Relaxed surfaces of RbGa3O5 (P212121)

Miller indices refer to the conventional cell with roughly a = 8.3 Å, b = 12.6 Å, c = 5.2 Å. A slab's termination, or an adsorbate's site, needn't be the most stable one. Unless it was free, the lattice is the bulk crystal's, which may come from another functional.

A (011) slab (36 Ga, 60 O and 12 Rb atoms), relaxed in r2SCAN:
108
Lattice="8.282 0 0 0 13.5274 0 0 0 29.6799" pbc="T T F"
Rb 0.087 3.1 8.025
Rb 7.881 9.218 8.104
O 0.17 0.159 8.177
O 5.631 4.746 8.262
O 2.457 5.329 8.64
O 8.075 6.444 8.713
O 4.974 9.555 8.789
O 5.506 12.557 8.757
Ga 4.016 4.633 8.946
Ga 4.406 11.223 8.93
Ga 1.447 12.895 9.276
Ga 7.015 13.412 9.302
Ga 6.591 5.783 9.457
O 2.628 11.246 9.466
O 2.767 0.517 9.603
Ga 1.401 6.532 9.588
O 1.828 8.317 9.669
O 4.13 3.264 10.242
O 8.241 12.193 10.221
O 5.414 6.916 10.27
O 6.521 1.243 10.429
Ga 5.404 8.722 10.377
Ga 2.708 2.007 10.623
O 1.103 2.841 10.629
Ga 2.396 9.684 10.648
O 6.93 4.343 10.74
Ga 5.846 2.822 10.927
O 6.986 9.437 10.937
O 1.205 5.845 11.289
Ga 0.39 4.255 11.482
Ga 7.835 10.923 11.496
O 4.043 9.448 11.552
O 1.266 10.263 12.031
Rb 4.48 12.629 12.011
Rb 3.816 5.709 12.213
O 3.09 1.366 12.277
Rb 0.245 0.829 12.695
O 5.613 2.859 12.835
Rb 8.058 7.577 12.83
O 7.183 12 12.78
O 0.074 4.043 13.361
Ga 4.428 9.183 13.414
Ga 3.901 2.336 13.524
O 5.157 7.547 13.528
Ga 1.648 10.573 13.867
O 3.1 3.835 14.048
O 2.446 12.163 13.986
Ga 6.683 3.69 14.15
O 2.732 9.093 14.292
O 5.254 10.464 14.337
Ga 6.786 11.409 14.44
Ga 1.513 4.522 14.563
O 1.752 6.325 14.644
O 0.052 10.284 14.791
O 4.193 1.061 14.889
O 5.893 5.021 15.036
Ga 5.654 6.824 15.117
Ga 2.645 13.464 15.24
O 1.113 0.882 15.343
O 6.873 2.253 15.388
Ga 2.542 7.656 15.53
O 7.241 7.511 15.632
O 6.587 12.71 15.694
Ga 5.789 0.773 15.813
O 1.016 3.799 16.152
Ga 8.042 9.009 16.155
Ga 0.287 2.163 16.266
O 4.215 7.303 16.319
O 1.472 8.487 16.845
Rb 3.917 3.769 16.85
O 3.042 12.873 16.9
Rb 4.386 10.516 16.985
O 7.231 9.98 17.403
Rb 7.957 5.637 17.467
O 5.407 1.083 17.649
Rb 0.339 12.245 17.669
O 8.184 1.898 18.128
Ga 3.694 0.423 18.184
Ga 4.531 7.091 18.198
O 5.346 5.501 18.391
O 2.845 1.909 18.743
Ga 1.705 8.524 18.753
O 2.789 7.003 18.94
Ga 6.537 1.662 19.032
O 5.244 8.505 19.051
Ga 6.849 9.339 19.057
Ga 1.263 2.624 19.303
O 2.38 10.103 19.251
O 1.273 4.43 19.41
O 8.271 8.082 19.438
O 4.1 12.68 19.459
O 5.969 3.029 20.011
Ga 5.542 4.814 20.092
O 6.908 10.829 20.077
O 6.769 0.1 20.214
Ga 2.45 5.563 20.223
Ga 2.874 11.461 20.378
Ga 5.588 11.978 20.404
Ga 0.265 0.123 20.749
Ga 8.157 6.713 20.734
O 0.833 1.791 20.891
O 1.365 12.316 20.923
O 3.934 4.902 20.967
O 6.598 6.016 21.04
O 1.49 6.6 21.418
O 4.311 11.187 21.503
Rb 3.74 2.128 21.576
Rb 4.228 8.246 21.655

A (101) slab (36 Ga, 60 O and 12 Rb atoms), relaxed in r2SCAN with the first 46 atoms held:
108
Lattice="9.7715 0 0 0 12.494 0 0 0 29.8768" pbc="T T F"
O 6.636 1.077 12.345
Ga 3.386 10.519 12.348
O 1.669 11.417 12.294
Ga 8.51 1.059 12.401
O 9.391 2.607 12.424
Ga 9.277 4.272 13.134
Ga 4.153 7.306 13.081
O 6.027 7.324 13.137
O 3.273 8.854 13.057
O 1.223 5.17 13.187
O 4.526 11.488 13.354
Rb 0.482 8.306 13.607
Ga 5.397 0.516 13.668
O 8.931 12.37 13.798
O 4.438 1.991 14.015
Rb 5.973 4.188 13.986
Ga 1.02 11.978 13.987
O 7.414 9.887 14.246
O 1.683 1.006 14.633
O 3.532 6.371 14.618
Ga 6.825 8.222 14.658
Ga 2.091 5.188 14.849
O 8.785 4.256 14.876
O 1.127 10.503 15.001
Ga 7.82 11.435 15.028
Ga 3.086 1.975 15.219
O 8.228 7.253 15.244
O 6.379 0.124 15.259
O 2.497 3.64 15.631
Ga 8.891 5.731 15.89
O 5.473 8.238 15.862
Rb 3.938 10.435 15.891
O 0.98 6.123 16.079
Ga 4.515 6.763 16.209
Rb 9.429 2.059 16.27
O 5.386 5.241 16.523
O 3.884 1.077 16.74
Ga 0.634 10.519 16.743
O 8.688 11.417 16.689
Ga 5.758 1.059 16.796
O 6.639 2.607 16.819
Ga 6.525 4.272 17.529
Ga 1.401 7.306 17.476
O 3.275 7.324 17.532
O 0.521 8.854 17.453
O 8.242 5.17 17.583
O 1.8 2.678 7.922
O 9.104 0.702 8.014
Ga 0.964 1.192 8.47
O 3.958 4.964 8.9
Ga 2.624 3.813 9.003
O 6.439 11.814 9.243
Ga 7.852 0.494 9.318
Rb 3.576 8.161 9.264
Rb 8.642 4.428 9.419
O 1.849 0.133 9.595
O 7.331 2.16 9.825
O 0.644 9.87 9.924
Ga 4.788 12.064 9.93
O 4.42 1.248 10.34
O 6.161 6.488 10.265
O 1.166 6.977 10.446
O 1.615 4.126 10.462
Ga 4.871 5.242 10.477
Ga 0.041 8.333 10.51
O 4.05 10.573 10.604
Ga 0.801 11.543 10.608
Ga 5.889 2.19 10.895
O 8.939 12.449 10.905
O 5.216 3.763 11.431
O 8.318 8.187 11.43
Ga 1.859 5.623 11.454
Rb 6.866 10.374 11.631
O 3.633 6.168 11.682
Ga 7.218 6.74 11.72
Rb 2.39 1.978 11.982
O 8.232 5.298 12.078
O 1.68 11.545 17.799
Rb 7.521 8.225 17.895
Ga 2.693 0.493 18.156
Rb 3.045 4.127 18.246
O 6.278 12.415 18.195
O 1.593 1.94 18.446
O 4.695 10.01 18.446
Ga 8.053 11.87 18.423
O 0.972 6.202 18.972
Ga 4.022 8.437 18.982
O 5.861 4.326 19.272
Ga 9.11 5.296 19.269
O 8.745 0.73 19.43
Ga 0.099 2.086 19.367
O 8.297 10.373 19.415
Ga 5.04 11.489 19.4
O 5.492 7.495 19.537
O 3.751 0.241 19.612
Ga 5.124 5.817 19.947
O 9.267 3.623 19.953
O 2.581 8.407 20.052
O 8.062 6.38 20.282
Rb 1.27 10.675 20.457
Rb 6.336 1.914 20.613
O 3.472 5.567 20.634
Ga 2.06 6.741 20.559
Ga 7.287 10.06 20.874
O 5.953 11.211 20.977
Ga 8.947 7.439 21.407
O 0.807 6.949 21.863
O 8.111 8.925 21.955

A (211) slab (48 Ga, 80 O and 16 Rb atoms), relaxed in r2SCAN with the first 60 atoms held:
144
Lattice="13.2722 0 0 4.0521 12.9062 0 0 0 29.1901" pbc="T T F"
O 8.362 10.37 12.267
O 1.711 0.775 12.448
Ga 15.543 10.383 12.429
Ga 12.186 9.816 12.453
Ga 13.206 4.828 12.615
O 5.071 8.097 12.736
Rb 3.517 4.873 12.775
O 13.898 6.489 12.845
O 11.166 11.241 12.832
Ga 10.512 3.241 12.924
O 11.23 1.621 13.109
Ga 6.674 7.072 13.11
O 16.366 11.803 13.121
Ga 7.155 3.725 13.22
O 11.532 4.671 13.285
O 6.332 5.302 13.305
O 14.336 3.635 13.356
Rb 10.073 6.919 13.37
Rb 5.909 11.17 13.377
O 15.478 8.872 13.544
Ga 9.492 11.054 13.494
Ga 4.624 1.428 13.643
Rb 8.573 0.342 13.849
Ga 1.475 1.954 13.778
O 8.905 3.574 13.877
Ga 14.022 7.769 14.077
O 12.586 8.979 14.123
O 8.8 12.617 14.1
Ga 11.972 0.35 14.151
O 6.06 2.508 14.191
Ga 3.899 8.294 14.215
O 3.168 2.134 14.645
O 7.416 7.678 14.638
O 3.663 6.617 14.806
O 9.741 9.758 14.915
O 13.575 1.064 14.975
O 4.31 9.559 15.399
Ga 8.134 9.004 15.585
Ga 11.491 9.572 15.562
O 14.983 12.87 15.58
Ga 9.154 4.017 15.747
Rb 12.737 4.062 15.907
O 14.292 7.286 15.868
O 9.846 5.678 15.977
O 7.114 10.43 15.965
Ga 6.46 2.429 16.057
O 7.178 0.81 16.242
Ga 2.622 6.261 16.243
O 12.314 10.991 16.254
Ga 3.103 2.914 16.353
O 7.48 3.859 16.417
O 2.28 4.491 16.437
O 10.284 2.824 16.489
Rb 6.021 6.108 16.502
Rb 15.13 10.359 16.509
Ga 5.44 10.242 16.627
O 11.426 8.061 16.676
Ga 0.572 0.616 16.776
Ga 10.696 1.143 16.91
Rb 8.573 12.437 16.982
O 14.892 9.475 8.352
O 12.063 8.337 8.464
Ga 13.127 9.749 8.496
O 4.498 10.973 8.569
Rb 7.637 6.208 9.214
Ga 16.12 10.525 9.209
O 12.455 11.239 9.203
O 6.933 1.723 9.431
O 5.109 4.113 9.625
O 9.193 8.929 9.642
Ga 5.896 11.169 9.601
Ga 4.093 5.522 9.73
O 10.463 6.238 9.826
O 4.709 7.153 9.817
Ga 10.823 8.119 9.805
O 15.315 12.022 9.779
O 1.805 2.23 9.884
Rb 9.897 11.857 9.945
O 2.327 5.306 9.964
O 7.022 12.476 9.964
Ga 1.323 3.866 10.134
Rb 14.285 7.619 10.418
Ga 13.633 11.937 10.409
Ga 8.38 2.058 10.536
Ga 5.707 2.622 10.462
Ga 11.062 4.772 10.507
O 6.279 9.599 10.461
O 12.921 4.42 10.715
Rb 12.48 1.127 10.767
O 3.279 9.651 10.93
Ga 2.747 1.065 10.989
O 10.046 3.355 10.991
Ga 4.799 8.567 10.968
O 9.191 0.628 11.142
Ga 8.081 9.06 11.082
O 11.655 8.447 11.406
O 7.196 3.101 11.53
O 4.412 1.807 11.638
O 7.688 7.373 11.632
O 13.803 10.572 11.779
O 4.853 2.867 16.911
O 2.101 1.592 17.245
Ga 9.91 6.971 17.247
O 8.53 8.22 17.244
O 4.672 11.787 17.178
Ga 11.953 12.446 17.343
Ga 13.075 7.434 17.378
O 12.418 1.456 17.626
O 3.303 6.975 17.736
O 9.556 0.174 18.039
O 13.035 5.733 18.024
O 5.649 8.99 18.059
O 13.504 8.532 18.727
O 10.877 11.929 18.696
Ga 4.038 8.237 18.807
Ga 7.415 8.71 18.76
Ga 5.092 3.079 18.88
Ga 11.594 5.125 18.91
O 10.308 6.348 18.902
Ga 2.349 1.587 19.207
O 6.239 1.772 19.157
O 16.277 9.685 19.183
O 5.92 4.654 19.266
O 3.378 3.047 19.389
Ga 12.362 1.921 19.502
Rb 8.539 3.371 19.508
Ga 14.541 9.736 19.513
O 6.98 12.778 19.463
O 11.502 3.549 19.643
O 8.193 10.081 19.608
O 7.376 7.148 19.651
Rb 2.084 5.333 19.802
Ga 5.854 6.283 19.902
O 0.793 1.844 20.048
Ga 13.842 12.842 19.98
Ga 6.769 0.294 20.08
Ga 8.283 11.783 20.137
Rb 11.042 9.623 20.163
O 11.448 0.568 20.262
O 4.42 7.25 20.31
O 13.717 11.022 20.342
Rb 4.434 11.784 20.365
O 8.389 0.75 20.743
O 9.6 12.323 21.164

A (100) slab (24 Ga, 40 O and 8 Rb atoms), relaxed in r2SCAN:
72
Lattice="5.1856 0 0 0 12.494 0 0 0 32.56" pbc="T T F"
O 3.179 0.85 8.203
Rb 2.582 10.432 8.25
Ga 4.872 0.727 8.686
O 0.64 2.157 8.986
O 0.258 11.569 9.098
Ga 2.389 2.001 9.432
O 1.969 6.576 9.639
O 3.171 3.59 9.815
O 0.257 8.936 9.968
Ga 0.389 7.201 10.095
Ga 2.766 5.167 10.468
Ga 5.021 10.596 10.581
O 4.46 6.014 10.895
O 3.267 10.59 11.032
O 2.557 1.122 11.067
Rb 5.133 2.161 11.835
Ga 2.468 12.014 11.798
O 0.704 11.34 12.122
O 1.88 5.115 12.179
Rb 2.695 8.324 12.478
Ga 0.119 5.645 12.577
O 0.001 7.312 13.237
O 4.485 4.259 13.331
O 3.303 12.25 13.519
Ga 2.701 4.239 13.66
Ga 4.981 11.394 13.766
O 2.028 2.582 13.913
O 4.622 9.823 14.526
Ga 2.403 1.002 14.61
O 0.722 0.131 14.837
Ga 0.147 8.18 14.827
O 2.382 5.209 15.15
O 1.881 8.195 15.338
Ga 2.663 6.733 16.018
Rb 5.152 4.195 16.053
O 3.307 0.992 16.266
O 4.471 7.239 16.294
Ga 5.116 0.486 16.542
Rb 2.627 10.442 16.507
O 0.712 1.948 17.222
O 0.211 11.456 17.41
Ga 2.446 1.933 17.733
O 1.871 6.378 17.723
O 3.156 3.576 18.034
Ga 0.19 7.249 17.95
O 0.565 8.829 18.647
Ga 2.798 5.147 18.794
Ga 5.077 10.486 18.9
O 4.475 6.003 19.041
O 3.293 10.506 19.229
O 2.592 1.065 19.323
Ga 2.474 11.892 19.983
Rb 5.084 2.077 20.082
O 1.889 5.093 20.438
O 0.713 11.362 20.381
Rb 2.646 8.408 20.725
Ga 0.124 5.767 20.762
O 4.511 4.343 21.528
O 0.036 7.369 21.493
O 3.319 12.261 21.665
Ga 2.757 4.349 21.979
Ga 5.012 11.414 22.092
Ga 2.204 0.954 22.465
O 2.335 2.689 22.592
O 4.608 9.837 22.745
O 0.624 0.329 22.921
Ga 0.204 8.247 23.128
O 2.335 5.322 23.462
O 1.953 8.404 23.574
Ga 2.906 6.974 23.874
Rb 0.011 4.185 24.31
O 4.6 7.097 24.357
